Relaxed surfaces of Ti6B11Tl (R-3m)

Miller indices refer to the conventional cell with roughly a = 3.0 Å, c = 128.9 Å. A slab's termination, or an adsorbate's site, needn't be the most stable one. Unless it was free, the lattice is the bulk crystal's, which may come from another functional.

A (0001) slab (22 B, 12 Ti and 2 Tl atoms), relaxed in r2SCAN:
36
Lattice="3.0424 0 0 -1.5212 2.6348 0 0 0 54.783" pbc="T T F"
Tl 0 0 7.281
Ti 1.521 0.878 9.781
B 0 0 11.305
B 0 1.757 11.302
Ti 1.521 0.878 12.918
B 0 0 14.531
B 0 1.757 14.531
Ti 1.521 0.878 16.144
B 0 0 17.747
B 0 1.757 17.747
Ti 1.521 0.878 19.354
B 0 0 20.962
B 0 1.757 20.962
Ti 1.521 0.878 22.57
B 0 0 24.176
B 0 1.757 24.177
Ti 1.521 0.878 25.784
B 0 0 27.391
B 0 1.757 27.392
Ti 1.521 0.878 28.999
B 0 0 30.606
B 0 1.757 30.607
Ti 1.521 0.878 32.213
B 0 0 33.821
B 0 1.757 33.821
Ti 1.521 0.878 35.429
B 0 0 37.036
B 0 1.757 37.036
Ti 1.521 0.878 38.639
B 0 0 40.252
B 0 1.757 40.252
Ti 1.521 0.878 41.865
B 0 0 43.481
B 0 1.757 43.478
Ti 1.521 0.878 45.002
Tl 0 1.757 47.502

A (0 1 -1 20) slab (110 B, 60 Ti and 10 Tl atoms), relaxed in r2SCAN with the first 59 atoms held:
180
Lattice="3.0424 0 0 0 46.4669 0 0 0 26.758" pbc="T T F"
B 1.521 9.584 11.244
B 0 2.632 11.252
B 1.521 28.253 11.278
B 0 35.203 11.269
B 1.521 42.151 11.26
B 1.521 2.3 12.065
B 0 9.25 12.056
B 0 27.919 12.09
B 1.521 34.87 12.082
B 0 41.819 12.073
Ti 0 14.319 12.229
Ti 0 0.479 12.27
Ti 1.521 7.425 12.26
Tl 1.521 16.894 12.332
Ti 1.521 26.093 12.293
Ti 0 33.049 12.287
Ti 1.521 39.998 12.279
B 0 5.609 12.467
B 1.521 12.577 12.466
B 0 24.271 12.498
B 1.521 31.23 12.493
B 0 38.179 12.485
B 1.521 45.127 12.476
B 1.521 5.276 13.28
B 0 12.236 13.276
B 1.521 23.93 13.307
B 0 30.898 13.306
B 1.521 37.846 13.298
B 0 44.795 13.289
Tl 1.521 19.612 13.442
Ti 0 3.457 13.486
Ti 1.521 10.413 13.48
Ti 0 22.188 13.545
Ti 1.521 29.082 13.513
Ti 0 36.028 13.504
Ti 1.521 42.975 13.494
B 1.521 1.636 13.691
B 0 8.588 13.683
B 0 27.257 13.717
B 1.521 34.207 13.709
B 0 41.155 13.7
B 0 1.304 14.504
B 1.521 8.254 14.496
B 1.521 26.923 14.529
B 0 33.874 14.522
B 1.521 40.823 14.513
Ti 0 6.429 14.699
Ti 1.521 13.322 14.668
Ti 0 25.097 14.733
Ti 1.521 32.053 14.727
Ti 0 39.002 14.718
Ti 1.521 45.95 14.709
Tl 0 15.898 14.771
B 1.521 4.613 14.906
B 0 11.581 14.906
B 1.521 23.274 14.937
B 0 30.234 14.933
B 1.521 37.183 14.924
B 0 44.131 14.915
Tl 1.521 18.873 6.755
Ti 0 16.191 7.304
Ti 0 2.336 7.531
Ti 1.521 9.292 7.523
Tl 1.521 21.856 7.515
Ti 0 34.908 7.549
Ti 1.521 41.854 7.54
B 1.521 14.634 7.638
Ti 1.521 27.988 7.556
B 1.521 0.691 7.679
B 0 7.648 7.671
B 0 26.345 7.703
B 1.521 33.263 7.696
B 0 40.209 7.687
B 0 0.253 8.334
B 1.521 7.208 8.327
B 0 14.175 8.301
B 1.521 25.898 8.344
B 1.521 39.772 8.343
B 0 32.827 8.352
Ti 0 5.442 8.671
Ti 1.521 12.4 8.662
Ti 0 24.185 8.673
Ti 1.521 31.063 8.698
Ti 0 38.007 8.688
Ti 1.521 44.955 8.678
B 1.521 3.61 8.787
B 0 10.562 8.781
B 0 29.242 8.821
B 1.521 36.18 8.806
B 0 43.127 8.797
B 0 3.276 9.609
B 1.521 10.233 9.602
Tl 0 17.989 9.608
B 1.521 28.903 9.641
B 0 35.846 9.628
B 1.521 42.794 9.618
Ti 1.521 15.335 9.78
Ti 1.521 1.473 9.865
Ti 0 8.423 9.857
Ti 0 27.102 9.893
Ti 1.521 34.044 9.883
Ti 0 40.991 9.874
B 1.521 6.594 10.028
B 0 13.594 10.015
B 1.521 25.262 10.047
B 1.521 39.161 10.045
B 0 46.109 10.036
B 0 32.214 10.055
Tl 0 20.787 10.483
B 0 6.259 10.833
B 1.521 13.234 10.822
B 1.521 45.775 10.842
B 0 24.931 10.858
B 1.521 31.88 10.86
B 0 38.826 10.851
Ti 1.521 4.444 11.029
Ti 0 11.411 11.022
Ti 1.521 37.012 11.048
Ti 0 43.96 11.039
Ti 1.521 23.195 11.078
Ti 0 30.069 11.061
B 0 4.284 15.713
B 1.521 11.258 15.711
B 0 22.897 15.743
B 1.521 29.899 15.738
B 0 36.851 15.729
B 1.521 43.8 15.72
Ti 1.521 2.469 15.876
Ti 0 9.434 15.871
Ti 0 28.085 15.905
Ti 1.521 35.037 15.894
Ti 0 41.986 15.885
Ti 1.521 21.154 15.951
B 0 0.661 16.135
B 1.521 7.621 16.127
Tl 0 18.489 16.143
B 1.521 40.179 16.144
B 1.521 26.267 16.162
B 0 33.229 16.153
B 1.521 0.343 16.965
B 0 7.298 16.956
B 0 25.945 16.99
B 1.521 32.911 16.982
B 0 39.861 16.974
Ti 1.521 5.444 17.118
Ti 0 12.349 17.067
Ti 0 31.053 17.142
Ti 1.521 38.006 17.132
Ti 0 44.955 17.124
Ti 1.521 24.072 17.155
B 0 3.65 17.386
B 1.521 10.659 17.425
B 0 22.239 17.404
B 1.521 29.259 17.408
B 0 36.214 17.4
B 1.521 43.163 17.391
B 0 10.222 18.049
Tl 1.521 14.744 17.993
B 1.521 3.253 18.064
B 1.521 21.803 18.104
B 0 28.862 18.091
B 1.521 35.82 18.082
B 0 42.77 18.074
Ti 0 1.604 18.287
Ti 1.521 8.558 18.276
Ti 1.521 27.212 18.311
Ti 0 34.17 18.304
Ti 1.521 41.12 18.296
Ti 0 20.274 18.45
B 0 6.664 18.657
B 0 25.3 18.69
B 1.521 32.267 18.683
B 0 39.218 18.675
B 1.521 46.168 18.666
Tl 1.521 17.629 18.96
B 1.521 6.449 19.116
B 1.521 25.084 19.146
B 0 32.04 19.139
B 1.521 38.99 19.131
B 0 45.941 19.122

A (1 0 -1 22) slab (110 B, 60 Ti and 10 Tl atoms), relaxed in r2SCAN with the first 68 atoms held:
180
Lattice="3.0424 0 0 0 47.159 0 0 0 26.8265" pbc="T T F"
B 0 5.326 11.225
B 1.521 41.868 11.18
Ti 0 43.696 11.322
B 0 34.924 11.41
B 1.521 45.521 11.464
Tl 0 13.043 11.61
B 1.521 27.979 11.641
Ti 1.521 36.75 11.553
B 0 38.576 11.696
Ti 0 29.807 11.783
B 0 21.032 11.873
B 1.521 31.632 11.926
B 1.521 5.677 12.03
Ti 1.521 22.865 12.013
Ti 0 7.435 12.204
Ti 0 15.974 12.219
B 0 24.687 12.157
B 0 45.881 12.266
Ti 1.521 0.544 12.41
B 1.521 17.731 12.393
B 0 2.377 12.55
B 1.521 38.936 12.497
Ti 0 40.761 12.64
B 0 31.991 12.727
Tl 0 10.365 12.813
B 1.521 42.588 12.782
Ti 1.521 33.817 12.87
B 1.521 25.046 12.959
B 0 35.644 13.013
Ti 0 26.872 13.101
B 0 18.082 13.198
B 1.521 28.699 13.243
Ti 1.521 19.92 13.335
B 1.521 2.735 13.352
Ti 0 4.568 13.491
B 0 21.753 13.475
B 1.521 6.406 13.629
B 0 42.948 13.583
Ti 1.521 44.775 13.725
B 1.521 36.003 13.814
B 0 46.601 13.868
Tl 1.521 14.123 14.014
B 0 29.059 14.045
Ti 0 37.83 13.956
B 1.521 39.656 14.099
Ti 1.521 30.886 14.187
B 1.521 22.112 14.277
B 0 32.711 14.33
B 0 6.757 14.434
Ti 0 23.944 14.416
Ti 1.521 8.514 14.607
Ti 1.521 17.054 14.623
B 1.521 25.767 14.561
B 1.521 46.96 14.669
Ti 0 1.624 14.814
B 0 18.811 14.796
B 0 40.015 14.9
B 1.521 3.456 14.953
Ti 1.521 41.841 15.043
B 1.521 33.071 15.131
Tl 1.521 11.445 15.216
B 0 43.668 15.185
Ti 0 34.897 15.274
B 0 26.126 15.362
B 1.521 36.723 15.416
Ti 1.521 27.951 15.505
B 1.521 19.162 15.601
B 0 29.779 15.647
Tl 0 5.78 7.039
Ti 0 14.032 7.399
B 0 22.693 7.608
B 1.521 15.562 7.655
Ti 1.521 45.661 7.74
B 0 0.147 7.834
B 1.521 36.926 7.768
Ti 0 38.586 7.878
B 0 29.974 8.001
B 1.521 22.931 8.058
Ti 1.521 31.628 8.105
B 1.521 40.352 8.073
B 0 16.028 8.319
B 0 33.335 8.298
Ti 0 24.847 8.359
B 1.521 0.612 8.467
Tl 1.521 11.754 8.465
B 1.521 26.473 8.534
Ti 1.521 17.833 8.6
B 0 40.8 8.693
Ti 0 2.397 8.762
B 0 19.526 8.755
B 1.521 4.136 8.879
B 1.521 33.833 8.902
Ti 1.521 42.604 8.984
B 0 44.434 9.044
B 0 26.957 9.147
Ti 0 35.708 9.081
Ti 1.521 28.786 9.331
B 1.521 37.525 9.344
B 1.521 19.946 9.425
B 0 4.597 9.549
Ti 0 21.766 9.633
B 0 30.582 9.576
B 1.521 23.627 9.734
Ti 1.521 6.302 9.837
Ti 1.521 14.885 9.808
B 1.521 44.8 9.853
Tl 1.521 9.184 9.962
B 0 16.676 9.977
Ti 0 46.613 10.047
B 1.521 1.3 10.146
B 0 37.87 10.121
Ti 1.521 39.692 10.281
B 1.521 30.935 10.353
B 0 41.505 10.373
B 0 23.989 10.547
Ti 0 32.755 10.515
B 1.521 34.583 10.573
Ti 1.521 25.81 10.739
B 1.521 17.014 10.79
B 0 27.649 10.816
B 0 1.66 10.947
Ti 0 18.839 10.984
Ti 1.521 3.486 11.11
B 1.521 20.665 11.074
Ti 0 21.002 15.717
B 0 3.824 15.752
Ti 1.521 5.649 15.843
B 1.521 22.828 15.879
B 0 7.474 16.036
B 1.521 43.998 16.011
Ti 0 45.837 16.087
B 1.521 0.5 16.279
B 0 37.064 16.253
Ti 1.521 38.892 16.311
B 1.521 30.142 16.453
Ti 0 31.955 16.545
B 0 40.712 16.474
B 0 23.189 16.681
B 1.521 33.777 16.706
B 1.521 7.812 16.849
Ti 1.521 25.035 16.78
Tl 0 15.304 16.864
Ti 0 9.603 17.018
Ti 0 18.186 16.99
B 0 26.847 16.974
B 0 0.861 17.093
Ti 1.521 2.723 17.194
B 1.521 19.892 17.278
B 1.521 41.065 17.251
B 0 4.542 17.402
B 0 34.123 17.483
Ti 0 42.862 17.495
Ti 1.521 35.939 17.745
B 1.521 44.69 17.679
B 1.521 27.213 17.783
Ti 0 29.043 17.842
B 0 20.352 17.948
B 0 37.814 17.924
B 1.521 4.962 18.071
Ti 1.521 22.091 18.065
B 1.521 30.847 18.134
Ti 0 6.655 18.227
B 0 45.174 18.292
Tl 0 12.734 18.362
B 0 23.877 18.36
B 1.521 8.461 18.507
B 1.521 38.312 18.529
Ti 1.521 46.8 18.467
Ti 0 40.019 18.722
B 0 1.557 18.768
B 0 31.296 18.753
B 1.521 41.674 18.825
Ti 1.521 33.061 18.949
B 1.521 24.341 18.993
Ti 0 25.986 19.087
B 0 34.721 19.058
B 1.521 1.795 19.219
B 0 8.927 19.172
Ti 1.521 10.456 19.428
Tl 1.521 18.708 19.788

A (0 1 -1 20) slab (110 B, 60 Ti and 10 Tl atoms), relaxed in r2SCAN with the first 90 atoms held:
180
Lattice="3.0424 0 0 0 46.4669 0 0 0 28.9414" pbc="T T F"
B 0 17.959 11.834
B 1.521 24.91 11.826
B 0 31.858 11.818
B 1.521 38.807 11.809
B 0 45.756 11.8
Ti 0 4.358 11.973
Ti 1.521 16.133 12.037
Ti 0 23.089 12.031
Ti 1.521 30.038 12.023
Ti 0 36.986 12.014
Ti 1.521 43.932 12.004
Tl 1.521 6.934 12.076
B 1.521 2.617 12.21
B 0 14.31 12.242
B 1.521 21.27 12.237
B 0 28.218 12.229
B 1.521 35.167 12.22
B 0 42.116 12.211
B 0 2.276 13.02
B 1.521 27.886 13.042
B 0 34.834 13.033
B 1.521 41.783 13.024
B 1.521 13.969 13.051
B 0 20.937 13.05
Ti 1.521 0.453 13.224
Tl 1.521 9.652 13.186
Ti 0 26.067 13.248
Ti 1.521 33.015 13.238
Ti 0 39.964 13.23
Ti 0 12.228 13.289
Ti 1.521 19.121 13.257
B 0 31.195 13.444
B 1.521 38.143 13.435
B 0 45.094 13.427
B 0 17.296 13.461
B 1.521 24.246 13.453
B 0 37.81 14.248
B 1.521 44.76 14.24
B 1.521 16.963 14.273
B 0 23.914 14.266
B 1.521 30.862 14.257
Ti 1.521 3.362 14.412
Ti 0 42.935 14.443
Tl 0 5.938 14.515
Ti 0 15.137 14.477
Ti 1.521 22.093 14.471
Ti 0 29.042 14.462
Ti 1.521 35.989 14.453
B 0 1.621 14.65
B 1.521 13.314 14.681
B 0 20.274 14.677
B 1.521 27.222 14.668
B 0 34.171 14.659
B 1.521 41.12 14.65
B 1.521 1.28 15.459
B 0 12.973 15.49
B 1.521 19.941 15.49
B 0 26.89 15.481
B 1.521 33.838 15.472
B 0 40.787 15.463
Tl 0 8.656 15.625
Ti 1.521 11.232 15.728
Ti 0 18.125 15.697
Ti 1.521 25.071 15.687
Ti 0 32.019 15.678
Ti 1.521 38.968 15.669
Ti 0 45.924 15.663
B 1.521 16.3 15.9
B 0 23.25 15.892
B 1.521 30.199 15.883
B 0 37.147 15.874
B 1.521 44.098 15.867
B 0 15.967 16.713
B 1.521 22.918 16.705
B 0 29.866 16.696
B 1.521 36.814 16.687
B 0 43.764 16.679
Ti 0 2.366 16.851
Ti 1.521 14.141 16.916
Ti 0 21.097 16.91
Ti 1.521 28.046 16.902
Ti 0 34.993 16.892
Ti 1.521 41.939 16.883
Tl 1.521 4.942 16.954
B 1.521 0.625 17.089
B 0 12.318 17.12
B 1.521 19.278 17.116
B 0 26.226 17.107
B 1.521 33.175 17.098
B 0 40.124 17.09
B 0 30.027 7.607
B 1.521 29.813 8.063
Ti 0 27.902 8.44
Ti 1.521 34.905 8.496
B 0 33.267 8.649
B 1.521 26.258 8.667
B 0 0.435 8.797
Tl 0 7.919 9.226
B 1.521 0.231 9.26
B 0 25.817 9.305
B 1.521 32.854 9.337
Ti 1.521 5.275 9.552
Ti 0 31.046 9.601
Ti 0 44.796 9.633
Ti 0 17.04 9.735
Ti 1.521 24.025 9.651
Ti 1.521 37.91 9.717
B 0 3.722 9.833
B 1.521 29.18 9.764
B 0 36.159 9.772
B 1.521 15.387 9.872
B 0 22.332 9.866
B 1.521 43.126 9.85
Tl 0 10.821 10.056
B 1.521 3.28 10.534
B 0 14.936 10.516
B 1.521 21.888 10.52
B 0 42.698 10.499
B 0 28.856 10.592
B 1.521 35.817 10.593
Ti 0 1.457 10.792
Ti 1.521 27.043 10.846
Ti 0 34.018 10.846
Ti 1.521 13.238 10.872
Ti 0 20.116 10.882
Ti 1.521 40.96 10.855
B 1.521 18.297 11.011
B 0 25.214 11.003
B 1.521 32.194 11.009
B 0 39.129 10.978
B 1.521 46.07 10.962
B 0 0.293 17.897
B 1.521 11.944 17.93
B 0 18.972 17.94
B 1.521 25.892 17.931
B 0 32.833 17.922
B 1.521 39.808 17.895
Ti 0 10.2 18.136
Ti 1.521 17.143 18.096
Ti 0 24.068 18.061
Ti 1.521 30.992 18.091
Ti 0 38.008 18.068
Ti 1.521 44.919 18.056
Tl 1.521 7.529 18.33
B 0 15.324 18.349
B 1.521 36.202 18.322
B 0 43.115 18.309
B 1.521 22.3 18.425
B 0 29.202 18.377
B 0 21.855 19.077
B 1.521 28.783 19.074
B 1.521 42.783 19.128
B 1.521 14.998 19.175
Ti 0 27.146 19.208
B 0 35.892 19.154
Ti 1.521 1.36 19.265
Ti 0 13.126 19.341
Ti 1.521 20.159 19.29
Ti 1.521 34.069 19.303
Ti 0 40.969 19.25
B 1.521 11.287 19.591
B 0 18.366 19.637
B 0 32.148 19.593
B 1.521 39.226 19.601
B 0 46.123 19.604
B 1.521 31.983 20.099
Tl 0 3.746 20.202
B 0 38.806 20.247
B 1.521 45.676 20.242
B 0 10.85 20.288
B 1.521 17.924 20.275
Ti 0 44.032 20.394
Ti 0 16.278 20.5
Ti 1.521 37.147 20.481
Ti 1.521 9.314 20.628
B 1.521 14.361 20.874
B 0 35.278 20.86
Tl 0 6.65 21.141
B 0 14.15 21.332
B 1.521 35.03 21.315

A (0 1 -1 14) slab (110 B, 60 Ti and 10 Tl atoms), relaxed in r2SCAN with the first 100 atoms held:
180
Lattice="3.0424 0 0 0 44.7416 0 0 0 30.148" pbc="T T F"
Ti 1.521 16.215 11.634
B 0 25.887 11.658
B 1.521 29.239 11.703
B 1.521 35.905 11.781
B 0 39.237 11.82
B 0 1.16 11.898
B 1.521 4.492 11.937
B 1.521 11.158 12.015
B 0 14.51 12.06
Ti 1.521 24.182 12.084
Ti 0 34.117 12.183
Tl 0 21.61 12.262
Ti 1.521 44.115 12.301
Ti 0 9.366 12.417
B 0 28.996 12.547
B 1.521 32.331 12.587
B 1.521 38.996 12.665
B 0 42.328 12.704
B 0 4.251 12.781
B 1.521 7.584 12.821
B 1.521 14.26 12.902
Ti 1.521 27.203 12.948
Ti 0 37.21 13.068
Ti 1.521 2.463 13.184
Ti 0 12.47 13.304
B 0 25.413 13.35
B 0 32.089 13.431
B 1.521 35.422 13.47
B 1.521 42.086 13.548
B 0 0.677 13.587
B 0 7.342 13.665
B 1.521 10.677 13.705
Ti 1.521 30.306 13.835
Tl 1.521 18.063 13.989
Ti 0 40.299 13.951
Ti 1.521 5.556 14.068
Ti 0 15.491 14.167
B 1.521 25.163 14.191
B 0 28.515 14.236
B 0 35.18 14.314
B 1.521 0.436 14.431
B 1.521 38.513 14.354
B 0 3.768 14.47
B 0 10.434 14.549
B 1.521 13.786 14.593
Ti 0 23.457 14.617
Ti 1.521 33.393 14.717
Tl 1.521 20.886 14.796
Ti 0 43.391 14.834
Ti 1.521 8.642 14.95
B 1.521 28.272 15.08
B 0 31.607 15.12
B 0 38.271 15.198
B 1.521 41.604 15.237
B 1.521 3.526 15.315
B 0 6.86 15.354
B 0 13.535 15.435
Ti 0 26.479 15.481
Ti 1.521 36.486 15.601
Ti 0 1.739 15.717
Ti 1.521 11.746 15.837
B 1.521 24.689 15.883
B 1.521 31.365 15.964
B 0 34.698 16.003
B 0 41.362 16.081
B 1.521 44.695 16.12
B 1.521 6.618 16.198
B 0 9.953 16.238
Ti 0 29.582 16.368
Tl 0 17.339 16.522
Ti 1.521 39.575 16.484
Ti 0 4.832 16.601
Ti 1.521 14.767 16.701
B 0 24.439 16.725
B 1.521 27.79 16.769
B 1.521 34.456 16.848
B 0 37.789 16.887
B 1.521 3.044 17.004
B 0 44.453 16.965
B 1.521 9.71 17.082
B 0 13.062 17.127
Ti 1.521 22.733 17.151
Tl 0 20.162 17.329
Ti 0 32.668 17.25
Ti 1.521 42.667 17.368
Ti 0 7.918 17.484
B 0 27.547 17.613
B 1.521 30.883 17.653
B 1.521 37.547 17.731
B 0 2.802 17.848
B 0 40.88 17.77
B 1.521 6.136 17.888
B 1.521 12.811 17.969
Ti 1.521 25.755 18.014
Ti 0 35.762 18.134
Ti 1.521 1.015 18.251
Ti 0 11.022 18.371
B 0 23.965 18.416
B 0 30.641 18.498
B 1.521 33.974 18.537
Ti 0 10.693 7.508
B 1.521 9.089 7.836
Tl 1.521 19.386 8.296
Ti 0 13.846 8.385
B 0 8.709 8.527
B 1.521 12.101 8.636
B 0 26.77 8.598
B 1.521 36.746 8.691
Tl 1.521 22.364 8.904
Ti 1.521 6.958 9.077
Ti 0 16.882 9.109
B 1.521 26.614 9.082
B 0 36.612 9.174
B 0 5.289 9.476
B 0 11.85 9.491
B 1.521 15.206 9.502
Ti 0 24.83 9.596
Ti 1.521 34.746 9.719
Ti 0 0 9.916
Ti 1.521 10.082 9.933
B 0 33.089 10.126
B 1.521 4.921 10.166
B 1.521 43.114 10.234
B 0 8.268 10.283
B 0 14.973 10.362
Ti 0 27.904 10.504
Ti 1.521 37.897 10.619
Ti 0 3.199 10.716
Ti 1.521 13.185 10.775
B 1.521 26.122 10.814
B 1.521 32.736 10.812
B 0 36.128 10.924
B 0 42.746 10.935
B 1.521 1.399 11.038
B 1.521 8.041 11.13
B 0 11.397 11.193
Tl 0 18.877 11.187
Ti 0 31.042 11.365
Ti 1.521 41.036 11.485
Ti 0 6.274 11.572
B 1.521 40.635 18.609
B 0 5.806 18.659
B 0 43.993 18.668
B 1.521 9.182 18.831
Ti 1.521 28.87 18.861
Ti 0 38.855 18.972
Ti 1.521 4.165 19.06
Ti 0 14.174 19.142
B 1.521 23.708 19.267
B 0 27.092 19.297
B 0 9.045 19.37
B 0 33.722 19.382
B 1.521 37.081 19.415
B 1.521 43.759 19.529
B 0 2.414 19.616
Ti 0 22.021 19.586
B 1.521 12.438 19.735
Ti 1.521 31.932 19.715
Tl 1.521 16.608 19.823
Ti 0 41.931 19.887
B 0 12.243 20.219
B 1.521 26.856 20.152
B 1.521 2.046 20.307
Tl 1.521 19.548 20.299
B 0 30.237 20.263
B 0 36.85 20.269
B 1.521 40.18 20.35
Ti 0 25.081 20.457
Ti 1.521 35.072 20.572
Ti 0 0.435 20.713
B 1.521 29.879 20.942
B 0 39.861 21.067
B 1.521 43.316 21.29
Ti 0 28.234 21.352
Ti 1.521 38.221 21.467
B 0 43.146 21.766
B 1.521 26.371 21.901
B 0 36.354 22.019
B 0 26.238 22.386
B 1.521 36.212 22.498

A (0 1 -1 11) slab (88 B, 48 Ti and 8 Tl atoms), relaxed in r2SCAN with the first 66 atoms held:
144
Lattice="3.0424 0 0 1.5212 44.0903 0 0 0 27.459" pbc="T T F"
B 3.042 1.269 11.482
Ti 3.042 9.505 11.531
B 3.042 25.577 11.54
B 1.521 22.228 11.688
Ti 1.521 30.474 11.74
B 1.521 38.702 11.787
Tl 1.521 15.128 11.894
B 3.042 35.373 11.94
B 1.521 7.738 12.035
Ti 3.042 43.598 11.987
B 3.042 4.406 12.187
Ti 3.042 12.571 12.22
Ti 3.042 20.55 12.211
B 3.042 28.715 12.245
B 1.521 25.383 12.397
Ti 1.521 33.613 12.445
Tl 1.521 17.993 12.537
B 1.521 41.838 12.492
B 3.042 38.509 12.644
Ti 1.521 2.647 12.692
B 1.521 10.893 12.743
B 3.042 7.544 12.891
Ti 3.042 23.616 12.9
B 3.042 31.852 12.949
B 1.521 28.522 13.102
Ti 1.521 36.748 13.149
B 3.042 0.885 13.196
B 3.042 41.646 13.348
Ti 1.521 5.778 13.395
B 1.521 21.852 13.404
B 3.042 10.691 13.598
Ti 3.042 26.765 13.607
B 3.042 34.988 13.654
B 1.521 31.659 13.806
B 3.042 4.022 13.901
Ti 1.521 39.886 13.853
B 1.521 0.692 14.053
Ti 1.521 8.928 14.102
B 1.521 24.999 14.111
B 3.042 21.65 14.259
Ti 3.042 29.897 14.311
B 3.042 38.125 14.358
Tl 3.042 14.551 14.465
B 1.521 34.795 14.511
B 3.042 7.161 14.606
Ti 1.521 43.021 14.557
B 1.521 3.829 14.757
Ti 1.521 11.994 14.791
Ti 1.521 19.972 14.782
B 1.521 28.137 14.816
B 3.042 24.805 14.967
Ti 3.042 33.036 15.016
Tl 3.042 17.415 15.108
B 3.042 41.261 15.062
B 1.521 37.932 15.215
Ti 3.042 2.069 15.262
B 3.042 10.316 15.314
B 1.521 6.967 15.462
Ti 1.521 23.039 15.471
B 1.521 31.274 15.52
B 3.042 27.944 15.672
Ti 3.042 36.171 15.72
B 1.521 0.307 15.767
B 1.521 41.068 15.919
Ti 3.042 5.201 15.966
B 3.042 21.275 15.975
B 1.521 42.876 7.653
B 3.042 32.896 8.104
B 3.042 42.771 8.146
Ti 1.521 6.84 8.411
B 1.521 22.963 8.574
B 1.521 32.792 8.594
B 3.042 5.251 8.842
Ti 1.521 40.943 8.799
Tl 3.042 15.589 8.902
Ti 1.521 10.041 9.106
B 3.042 22.829 9.071
Tl 3.042 18.577 9.23
Ti 3.042 30.957 9.24
B 3.042 39.321 9.308
Ti 3.042 0.044 9.506
B 3.042 8.308 9.451
B 1.521 4.92 9.552
Ti 1.521 13.124 9.712
Ti 1.521 21.091 9.672
B 1.521 29.331 9.747
B 3.042 42.383 9.919
Ti 3.042 34.158 9.961
B 1.521 39.007 10.002
Ti 3.042 3.245 10.197
B 3.042 11.453 10.152
B 1.521 8.103 10.318
Ti 1.521 24.18 10.416
B 3.042 29.017 10.449
B 1.521 32.407 10.366
B 1.521 1.473 10.622
Ti 3.042 37.344 10.649
B 3.042 22.418 10.832
B 1.521 42.198 10.784
Ti 3.042 6.362 10.87
B 1.521 11.264 11.025
Ti 1.521 27.358 11.105
B 1.521 35.578 11.082
B 3.042 32.217 11.234
B 1.521 4.592 11.337
Ti 3.042 40.453 11.328
Ti 1.521 26.195 16.131
B 1.521 10.16 16.179
B 1.521 34.43 16.226
B 3.042 31.069 16.378
Ti 3.042 39.291 16.353
B 1.521 3.47 16.53
B 3.042 0.132 16.637
Ti 3.042 8.399 16.649
B 3.042 24.444 16.676
B 1.521 21.069 16.838
Ti 1.521 29.302 16.81
B 1.521 37.629 17.01
Ti 3.042 42.464 17.042
B 3.042 34.24 17.094
B 1.521 6.566 17.235
B 3.042 3.192 17.271
Ti 3.042 11.547 17.278
Ti 3.042 19.406 17.262
B 1.521 24.262 17.542
B 3.042 27.638 17.456
Ti 1.521 32.489 17.499
B 3.042 37.317 17.712
Ti 1.521 1.578 17.761
B 3.042 6.483 17.775
Tl 1.521 14.028 17.794
Ti 3.042 22.502 17.95
B 1.521 9.858 17.956
Tl 1.521 16.985 18.12
B 1.521 27.323 18.152
Ti 1.521 35.69 18.219
B 3.042 9.681 18.449
B 1.521 43.827 18.41
Ti 3.042 25.706 18.658
B 3.042 33.856 18.866
B 3.042 43.713 18.897
B 1.521 23.874 19.314
B 1.521 33.75 19.356
B 3.042 23.768 19.806
